AuGeP (R3m)

The starting structure is a guess, made by putting other elements into another crystal's structure, and relaxing or resizing it with learned potentials.

We optimised the atoms and lattice with plane-wave r2SCAN in VASP, keeping the symmetry. We then ran PBEsol+SOC (GPAW) on the result. For comparison we relaxed it with the hybrid HSE06 (VASP) and PBEsol (Quantum ESPRESSO).

Computing times, on virtual CPUs of a shared Intel Xeon server
Method | k-points | One run
r2SCAN (VASP) | 9×9×9 | not given
PBEsol (Quantum ESPRESSO) | 9×9×9 | not given
PBEsol+SOC (GPAW) | 9×9×9 | 1.7 min on 2 CPUs
SCAN (GPAW) | 9×9×9 | 4.8 min on 2 CPUs
B1WC (VASP) | 4×4×4 | not given
HSE06 (VASP) | 4×4×4 | not given
RPA@r2SCAN (VASP) | n/a | not given
One run is the wall time to compute the 3-atom cell from scratch, at fixed geometry with those k-points, plus any analysis of its bands, orbitals and charges, which differs between methods. Semilocal runs correct the energies, forces and stresses of B1WC (VASP) and HSE06 (VASP) for a coarse k-mesh, and a single run's time leaves them out. The RPA's time for a cell covers about twenty starts of its program, on the primitive cell and several k-meshes, which count as one run.

The formation energy's elemental references include orthorhombic P. The HSE06 k-mesh is coarse, which can put its gap about 0.05 eV off.

The crystal is trigonal, R3m (No. 160, hexagonal axes), with a = 3.596 Å, c = 17.489 Å. Its sites are P 3a (0, 0, 0.8668); Ge 3a (0, 0, 0.1385); Au 3a (0, 0, 0.0000).

Band gap (eV): r2SCAN gives 0.96, HSE06 gives 1.39, PBEsol gives 0.42, PBEsol+SOC gives 0.48
Formation energy (eV/atom): r2SCAN gives −0.133, HSE06 gives −0.132, PBEsol gives −0.058
Volume per atom (Å³): r2SCAN gives 21.76, HSE06 gives 21.92, PBEsol gives 21.34
Bulk modulus (GPa): PBEsol gives 76
Harmonic-mean electron mass (m_e): r2SCAN gives 0.170, HSE06 gives 0.172, PBEsol gives 0.143
Harmonic-mean hole mass (m_e): r2SCAN gives 0.27, PBEsol gives 0.26
Shear modulus (GPa): PBEsol gives 34
Debye temperature from elasticity (K): PBEsol gives 252
Highest TO phonon at Γ (cm⁻¹): r2SCAN gives 456, PBEsol gives 457

In r2SCAN the gap is indirect; the valence edge is mainly P p and Ge p.

At 0 K, r2SCAN finds no imaginary vibration at the zone centre, though the machine-learned potential PET-OMAD-S finds it unstable, with imaginary vibration in a supercell of 24 atoms (down to 33i cm⁻¹). The RPA's numerical error is about 5 meV per atom in a crystal with a clear gap and 15 in one without, or at times three times that, so it doesn't resolve smaller differences. In RPA@r2SCAN (VASP), at the r2SCAN geometry, this crystal's formation energy from the elements is −0.073 eV/atom.